Relaxed structures from a DFT study of the aqueous equilibrium [Hf(OH)2(H2O)6]²⁺ ⇌ [Hf(OH)3(H2O)4]⁺ + H2O + H⁺

They can include metastable forms and fragments. Learned potentials proposed many of the starting structures.

A dissolved species (14 H, 1 Hf and 8 O atoms, charge +2, singlet), relaxed in B3LYP-D4 in a continuum of water:
23
pbc="F F F"
Hf -0.307 0.159 -0.107
O 1.548 1.541 0.397
O -1.163 -0.821 -2.02
O -0.252 -2.204 0.059
O 0.617 -0.425 1.918
O -0.93 1.893 1.292
O 1.553 -0.685 -1.163
O -0.525 1.618 -1.478
O -2.179 -0.228 0.53
H 0.747 0.264 2.591
H -0.219 2.361 1.761
H -0.913 -2.586 0.66
H -2.686 -0.95 0.133
H 1.836 2.119 -0.329
H -0.966 -1.762 -2.155
H -0.401 2.543 -1.225
H 2.174 -0.046 -1.55
H 0.589 -2.644 0.268
H 0.221 -1.184 2.377
H -1.599 1.653 1.955
H -0.939 -0.361 -2.846
H 1.44 -1.389 -1.823
H 2.355 1.134 0.755

A dissolved species (12 H, 1 Hf and 7 O atoms, charge +2, singlet), relaxed in B3LYP-D4 in a continuum of water:
20
pbc="F F F"
Hf -0.287 -0.266 0.11
O -0.564 -2.374 -0.655
O -2.209 0.002 -0.254
O -0.087 1.848 -0.831
O -0.162 -1.329 1.804
O -0.54 1.233 1.806
O 1.92 0.151 0.435
O 0.538 -0.458 -1.981
H -2.771 0.784 -0.168
H 0.175 -2.234 1.849
H -0.194 0.951 2.669
H -0.911 -2.532 -1.549
H 0.863 0.351 -2.411
H 2.237 0.326 1.337
H -0.88 2.409 -0.827
H -0.326 2.175 1.704
H 2.424 0.733 -0.159
H 0.656 2.418 -0.571
H 1.13 -1.184 -2.242
H -1.013 -3.003 -0.065

A dissolved species (10 H, 1 Hf and 6 O atoms, charge +2, singlet), relaxed in B3LYP-D4 in a continuum of water:
17
pbc="F F F"
Hf -0.11 -0.036 0.503
O -1.42 -1.186 1.324
O -0.504 -1.045 -1.476
O 1.577 -1.471 0.556
O -1.711 1.422 0.019
O 0.677 0.947 1.961
O 1.059 1.237 -0.947
H -2.15 -1.702 1.677
H 0.1 -1.029 -2.237
H -1.021 -1.865 -1.532
H 1.717 -2.121 -0.154
H 2.451 -1.207 0.891
H -1.558 2.142 -0.618
H -2.633 1.131 -0.085
H 1.154 1.396 2.664
H 0.852 1.343 -1.89
H 1.519 2.042 -0.657

A dissolved species (14 H, 1 Hf and 8 O atoms, charge +2, singlet), relaxed in B3LYP-D4 in a continuum of water:
23
pbc="F F F"
Hf -0.345 0.101 -0.092
O 1.474 1.606 0.247
O -0.98 -0.925 -2.07
O -0.414 -2.235 0.279
O 0.74 -0.45 1.839
O -0.906 1.816 1.357
O 1.551 -0.907 -0.996
O -0.684 1.539 -1.453
O -2.218 -0.349 0.487
H 0.813 0.177 2.578
H -0.168 2.386 1.632
H 0.173 -2.804 -0.246
H -2.871 0.353 0.621
H 1.806 2.014 -0.569
H -0.678 -1.819 -2.301
H -0.586 2.473 -1.221
H 2.415 -0.673 -0.618
H -1.3 -2.629 0.236
H 0.503 -1.315 2.214
H -1.392 1.577 2.163
H -0.849 -0.371 -2.857
H 1.657 -0.862 -1.96
H 2.259 1.299 0.732

A dissolved species with 12 outer waters (36 H, 1 Hf and 19 O atoms, charge +2, singlet), relaxed in B3LYP-D4 in a continuum of water:
56
pbc="F F F"
Hf -0.524 -0.535 0.194
O -1.226 -2.377 -0.836
O -2.348 0.143 -0.389
O 0.063 1.629 -0.282
O -0.679 -1.879 1.733
O -0.945 0.732 2.062
O 1.625 -0.483 0.836
O 0.498 -0.638 -1.735
H -2.584 1.062 -0.168
H -1.084 -2.757 1.631
H -0.754 0.311 2.939
H -1.641 -2.377 -1.74
H 1.083 0.089 -2.099
H 1.809 -0.211 1.78
H -0.715 2.245 -0.342
H -0.604 1.639 2.107
H 2.28 0.032 0.303
H 0.717 2.051 0.329
H 0.53 -1.399 -2.381
H -1.627 -3.111 -0.308
O 3.399 1.278 -0.305
H 3.055 1.94 0.339
H 4.352 1.206 -0.145
O 0.52 -2.518 -3.617
H -0.456 -2.613 -3.686
H 0.84 -3.388 -3.332
O -2.218 -2.301 -3.334
H -3.021 -2.786 -3.578
H -2.435 -1.337 -3.39
O -2.414 0.419 -3.085
H -2.375 0.308 -2.094
H -1.495 0.594 -3.341
O -2.083 -4.253 0.888
H -1.747 -5.157 0.783
H -3.032 -4.348 1.065
O 1.874 2.612 1.526
H 1.853 3.504 1.901
H 1.913 1.983 2.285
O -3.322 3.048 -2.888
H -3.046 2.121 -3.083
H -2.872 3.591 -3.553
O 2.066 0.495 3.278
H 1.355 0.072 3.805
H 2.922 0.284 3.724
O -0.203 -0.858 4.103
H -0.389 -1.453 3.319
H -0.806 -1.12 4.814
O -2.219 3.04 -0.395
H -2.342 3.871 0.086
H -2.613 3.174 -1.294
O 4.447 -0.075 4.515
H 5.007 0.709 4.632
H 5 -0.697 4.016
O 2.168 1.158 -2.732
H 1.749 2.006 -2.944
H 2.694 1.325 -1.913

A dissolved species with 12 outer waters (36 H, 1 Hf and 19 O atoms, charge +2, singlet), relaxed in B3LYP-D4 in a continuum of water:
56
pbc="F F F"
Hf -0.275 -0.685 -0.027
O -1.058 -2.734 -0.493
O -2.173 -0.091 -0.588
O 0.332 1.245 -1.046
O -0.14 -1.654 1.793
O -0.543 0.88 1.536
O 1.949 -0.682 0.192
O 0.348 -1.223 -2.058
H -2.876 -0.213 0.069
H 0.127 -2.585 1.78
H -0.175 0.771 2.442
H -1.644 -2.707 -1.291
H 0.818 -0.602 -2.672
H 2.306 -0.256 1.017
H -0.406 1.862 -1.251
H -0.78 1.834 1.384
H 2.504 -0.295 -0.546
H 1.061 1.766 -0.599
H 0.514 -2.155 -2.378
H -1.595 -3.205 0.211
O 0.784 -3.678 -2.977
H 0.375 -4.324 -2.379
H 1.726 -3.912 -2.984
O -2.095 2.468 -1.334
H -2.321 1.518 -1.136
H -2.579 2.725 -2.132
O -1.264 3.421 1.048
H -1.964 3.755 1.63
H -1.692 3.254 0.173
O 2.839 0.77 2.284
H 2.195 0.539 2.994
H 3.721 0.608 2.65
O 1.062 4.876 0.738
H 0.189 4.445 0.902
H 1.293 5.308 1.574
O 3.466 0.586 -1.615
H 3.258 1.445 -1.196
H 2.931 0.573 -2.437
O 2.344 2.539 0.135
H 2.52 2.053 0.969
H 1.988 3.424 0.397
O 0.714 -0.059 3.748
H 0.443 -0.844 3.202
H 0.381 -0.201 4.647
O -2.864 -2.054 -2.415
H -2.721 -1.218 -1.907
H -2.511 -1.876 -3.3
O 1.714 0.352 -3.786
H 2.008 -0.088 -4.6
H 1.272 1.166 -4.08
O -2.543 -3.986 1.322
H -2.722 -3.27 1.981
H -3.408 -4.217 0.95
O -2.616 -1.787 2.948
H -1.695 -1.651 2.61
H -2.521 -1.931 3.902

A dissolved species with 12 outer waters (36 H, 1 Hf and 19 O atoms, charge +2, singlet), relaxed in B3LYP-D4 in a continuum of water:
56
pbc="F F F"
Hf -0.988 -0.687 0.426
O -0.406 -2.783 -0.06
O -2.941 -1.009 0.115
O -1.504 1.285 -0.554
O -1.04 -1.64 2.25
O -1.024 0.942 2.044
O 1.152 -0.14 0.486
O -0.465 -0.804 -1.769
H -3.462 -0.611 -0.596
H -1.018 -2.609 2.316
H -0.649 0.642 2.907
H 0.01 -3.105 -0.898
H -0.008 -0.013 -2.178
H 1.593 0.234 1.291
H -2.369 1.728 -0.329
H -0.539 1.784 1.842
H 1.836 -0.208 -0.249
H -0.833 1.997 -0.701
H -0.028 -1.6 -2.156
H -0.449 -3.519 0.6
O 0.717 3.013 1.766
H 1.401 2.432 2.175
H 0.639 3.79 2.339
O -3.705 1.588 2.643
H -2.756 1.364 2.529
H -3.722 2.282 3.32
O 0.42 3.17 -0.922
H 0.108 4.053 -1.17
H 0.654 3.219 0.038
O 0.705 -3.149 -2.452
H 1.691 -3.105 -2.51
H 0.404 -3.761 -3.14
O 3.401 -2.772 -2.44
H 3.904 -3.342 -1.836
H 3.877 -2.816 -3.285
O 0.961 1.198 -2.8
H 0.835 1.982 -2.222
H 0.81 1.492 -3.729
O -0.676 -4.513 1.964
H -1.353 -5.204 1.884
H 0.111 -4.961 2.312
O 0.202 -0.327 4.141
H -0.2 -0.378 5.02
H -0.251 -1.01 3.563
O 2.186 0.929 2.745
H 1.622 0.478 3.417
H 3.107 0.785 3.009
O -3.867 2.381 0.036
H -3.921 2.192 1.006
H -3.876 3.347 -0.038
O 2.913 -0.179 -1.452
H 3.093 -1.071 -1.822
H 2.344 0.282 -2.11
O 0.568 1.901 -5.426
H -0.338 2.188 -5.621
H 1.124 2.642 -5.715

A dissolved species with 12 outer waters (36 H, 1 Hf and 19 O atoms, charge +2, singlet), relaxed in B3LYP-D4 in a continuum of water:
56
pbc="F F F"
Hf -0.975 -0.486 0.05
O -1.768 -2.401 -0.686
O -2.9 0.149 -0.192
O -0.483 1.564 -0.778
O -0.804 -1.711 1.718
O -1.07 0.895 1.791
O 1.283 -0.52 0.244
O -0.236 -0.741 -2.05
H -3.5 -0.408 -0.708
H -0.301 -2.523 1.545
H -0.696 0.638 2.665
H -1.916 -2.744 -1.615
H 0.471 -0.093 -2.261
H 1.677 -0.112 1.066
H -1.24 2.192 -0.782
H -1.292 1.864 1.797
H 1.759 -0.103 -0.53
H 0.31 2.027 -0.372
H 0.133 -1.629 -2.33
H -2.367 -2.873 -0.055
O -3.084 -3.297 1.507
H -2.4 -2.683 1.861
H -3.93 -2.846 1.655
O -1.766 3.49 1.746
H -2.325 3.415 0.934
H -2.364 3.756 2.461
O 0.195 -0.391 3.798
H -0.156 -1.075 3.162
H -0.153 -0.604 4.676
O 1.647 -3.308 -0.105
H 1.624 -2.349 0.105
H 2.56 -3.587 0.064
O 4.552 -0.045 -3.062
H 4.861 0.547 -3.766
H 5.295 -0.089 -2.439
O 1.677 2.697 0.265
H 1.354 3.556 0.633
H 1.899 2.147 1.043
O 0.805 -3.122 -2.674
H 1.192 -3.306 -1.777
H 1.551 -3.097 -3.292
O 0.494 4.978 1.208
H 0.852 5.345 2.03
H -0.346 4.531 1.468
O 2.191 0.705 -1.921
H 3.067 0.486 -2.325
H 2.261 1.604 -1.557
O -2.94 2.781 -0.561
H -3.499 3.129 -1.27
H -3.138 1.808 -0.47
O 2.223 0.781 2.374
H 3.122 0.579 2.673
H 1.618 0.428 3.067
O -1.9 -3.505 -3.078
H -0.919 -3.497 -3.142
H -2.209 -2.944 -3.807

A dissolved species with 12 outer waters (38 H, 1 Hf and 20 O atoms, charge +2, singlet), relaxed in B3LYP-D4 in a continuum of water:
59
pbc="F F F"
Hf -1.102 0.036 -0.236
O 0.685 1.159 0.677
O -1.936 -0.754 -2.269
O -0.828 -2.325 -0.153
O -0.599 -0.696 1.924
O -1.995 1.615 1.18
O 0.676 -0.5 -1.475
O -1.247 1.67 -1.44
O -3.02 -0.577 0.221
H -0.635 -0.011 2.608
H -1.465 2.354 1.564
H -1.342 -2.708 0.593
H -3.394 -1.295 -0.307
H 1.062 1.926 0.181
H -1.822 -1.706 -2.492
H -1.138 2.583 -1.113
H 1.494 0.053 -1.55
H 0.119 -2.592 0.014
H -1.14 -1.457 2.245
H -2.585 1.263 1.887
H -1.574 -0.246 -3.034
H 0.859 -1.351 -1.953
H 1.455 0.557 0.848
O -3.816 0.151 2.637
H -3.627 -0.295 1.765
H -3.404 -0.417 3.305
O 1.378 -2.843 -2.598
H 0.5 -3.249 -2.752
H 1.634 -3.136 -1.698
O 2.95 0.929 -1.636
H 3.397 0.954 -2.496
H 2.642 1.845 -1.454
O -0.683 3.823 2.116
H 0.215 3.719 2.47
H -1.163 4.342 2.78
O -0.66 4.319 -0.599
H -1.014 5.164 -0.915
H -0.745 4.327 0.381
O -0.909 1.13 -4.001
H -0.94 1.499 -3.073
H 0.03 0.968 -4.177
O 1.773 -2.946 0.193
H 2.224 -2.105 0.462
H 2.037 -3.616 0.84
O -2.036 -2.972 2.255
H -2.997 -2.92 2.375
H -1.741 -3.717 2.802
O -1.374 -3.438 -2.581
H -1.289 -3.332 -1.607
H -2.006 -4.158 -2.728
O 2.841 -0.495 0.802
H 3.533 -0.376 1.496
H 3.191 -0.089 -0.016
O 1.828 3.256 -0.692
H 0.99 3.772 -0.792
H 2.402 3.797 -0.129
O 4.744 -0.139 2.752
H 5.196 -0.958 3.013
H 4.372 0.206 3.579

A dissolved species with 12 outer waters (38 H, 1 Hf and 20 O atoms, charge +2, singlet), relaxed in B3LYP-D4 in a continuum of water:
59
pbc="F F F"
Hf -1.143 0.238 0.852
O 0.546 1.807 0.825
O -2.382 -1.113 -0.564
O -0.491 -1.998 1.141
O 0.098 0.054 2.751
O -1.74 2.113 2.162
O 0.323 -0.329 -0.725
O -1.998 1.53 -0.499
O -2.725 -0.365 2.031
H 0.286 0.897 3.239
H -1.022 2.434 2.755
H -0.834 -2.394 1.957
H -3.363 -0.972 1.629
H 0.536 2.352 0.024
H -2.21 -2.045 -0.355
H -2.114 2.434 -0.176
H 0.728 0.37 -1.293
H 0.503 -2.101 1.18
H -0.342 -0.552 3.401
H -2.48 1.867 2.741
H -2.261 -1.045 -1.555
H 0.261 -1.16 -1.263
H 1.46 1.397 0.877
O 0.484 2.499 3.816
H 0.436 2.597 4.779
H 1.439 2.617 3.569
O -1.568 -1.551 4.151
H -1.875 -1.232 5.012
H -2.171 -1.138 3.475
O -1.96 -1.045 -3.203
H -1.769 -0.087 -3.347
H -2.707 -1.294 -3.797
O 0.163 -2.488 -2.336
H -0.6 -2.069 -2.809
H -0.209 -3.267 -1.894
O 1.297 1.592 -2.447
H 0.382 1.666 -2.826
H 1.493 2.475 -2.096
O 2.925 0.622 1.032
H 3.307 0.599 0.125
H 2.692 -0.317 1.218
O -1.323 1.591 -3.063
H -1.786 2.301 -3.532
H -1.63 1.631 -2.106
O 2.901 -2.4 -1.443
H 2.035 -2.442 -1.893
H 3.214 -1.478 -1.593
O 3.095 2.534 3.067
H 3.138 1.876 2.337
H 3.441 3.356 2.689
O 2.184 -2.086 1.149
H 2.48 -2.293 0.22
H 2.635 -2.723 1.723
O 3.631 0.281 -1.645
H 4.431 0.573 -2.109
H 2.88 0.718 -2.101
O -4.046 -1.864 -4.793
H -3.84 -1.87 -5.741
H -4.837 -1.306 -4.721

A dissolved species with 12 outer waters (38 H, 1 Hf and 20 O atoms, charge +2, singlet), relaxed in B3LYP-D4 in a continuum of water:
59
pbc="F F F"
Hf -0.538 0.599 -0.143
O 1.393 1.859 0.411
O -1.45 -0.206 -2.095
O -0.771 -1.696 0.097
O 0.158 0.056 1.922
O -1.124 2.445 1.17
O 1.223 -0.386 -1.12
O -0.555 2.157 -1.503
O -2.539 0.446 0.343
H 0.211 0.739 2.637
H -0.722 2.506 2.074
H -1.387 -1.98 0.818
H -3.057 -0.172 -0.194
H 2.038 1.93 -0.34
H -1.611 -1.177 -2.145
H -0.45 3.021 -1.079
H 1.947 0.222 -1.426
H 0.07 -2.204 0.258
H 0.187 -0.837 2.356
H -2.084 2.411 1.31
H -0.997 0.007 -2.948
H 1.114 -1.075 -1.828
H 1.892 1.477 1.15
O -2.273 1.275 4.89
H -2.684 0.761 4.149
H -2.127 0.629 5.598
O 5.598 1.699 -2.248
H 6.075 2.236 -1.595
H 6.036 0.833 -2.216
O 0.225 -2.351 3.131
H -0.726 -2.577 2.986
H 0.378 -2.38 4.087
O 1.406 -3.146 0.769
H 2.228 -2.663 0.593
H 1.205 -2.977 1.716
O -0.103 0.07 -4.469
H 0.351 0.943 -4.346
H -0.605 0.13 -5.295
O -0.071 2.104 3.62
H 0.566 2.606 4.149
H -0.831 1.852 4.214
O 0.936 -2.093 -3.189
H 0.663 -1.392 -3.829
H 1.729 -2.509 -3.557
O -3.377 -0.098 2.789
H -3.082 0.192 1.873
H -4.342 -0.014 2.794
O -2.307 -2.528 2.211
H -2.821 -1.734 2.506
H -2.94 -3.257 2.129
O 2.899 1.585 -1.789
H 2.435 1.97 -2.569
H 3.872 1.622 -1.954
O 1.025 2.353 -3.612
H 0.388 2.34 -2.833
H 0.911 3.211 -4.046
O -1.55 -3.003 -2.317
H -0.656 -2.901 -2.709
H -1.379 -2.93 -1.36

A dissolved species with 12 outer waters (38 H, 1 Hf and 20 O atoms, charge +2, singlet), relaxed in B3LYP-D4 in a continuum of water:
59
pbc="F F F"
Hf -1.087 0.343 -0.404
O 0.363 2.114 0.016
O -1.714 -0.728 -2.342
O -0.77 -1.922 -0.151
O -0.266 0.039 1.695
O -2.101 2.024 0.917
O 0.89 -0.155 -1.333
O -1.688 1.762 -1.794
O -2.956 -0.314 0.156
H -0.023 0.84 2.239
H -1.415 2.577 1.325
H -1.386 -2.428 0.444
H -3.266 -1.156 -0.205
H 0.521 2.666 -0.778
H -1.454 -1.632 -2.648
H -2.195 2.482 -1.391
H 1.504 0.539 -1.724
H 0.1 -2.377 -0.079
H -0.809 -0.533 2.301
H -2.677 1.695 1.645
H -1.774 -0.149 -3.116
H 1.059 -1.003 -1.842
H 1.236 2.02 0.483
O 2.362 -0.818 1.059
H 1.515 -0.687 1.536
H 2.088 -0.59 0.146
O -3.71 0.462 2.528
H -4.659 0.573 2.685
H -3.609 0.056 1.615
O -2.374 -3.271 1.529
H -2.011 -4.136 1.773
H -2.23 -2.696 2.317
O 4.381 2.763 -0.685
H 5.28 2.396 -0.695
H 4.498 3.715 -0.835
O 2.524 1.586 -2.467
H 1.871 2.304 -2.625
H 3.188 1.976 -1.857
O 2.704 1.944 1.361
H 3.364 2.296 0.721
H 2.812 0.968 1.339
O 1.499 -2.433 -2.548
H 1.667 -2.922 -1.715
H 0.645 -2.792 -2.873
O -1.076 -3.214 -3.256
H -1.442 -3.947 -2.736
H -1.328 -3.4 -4.175
O -1.879 -1.318 3.378
H -1.653 -1.382 4.318
H -2.639 -0.687 3.307
O 1.637 -3.298 0.097
H 2.087 -2.591 0.612
H 1.671 -4.102 0.637
O 0.369 3.265 -2.567
H -0.469 2.736 -2.443
H 0.103 4.177 -2.754
O 0.549 2.16 3.13
H 0.761 1.936 4.049
H 1.415 2.267 2.683
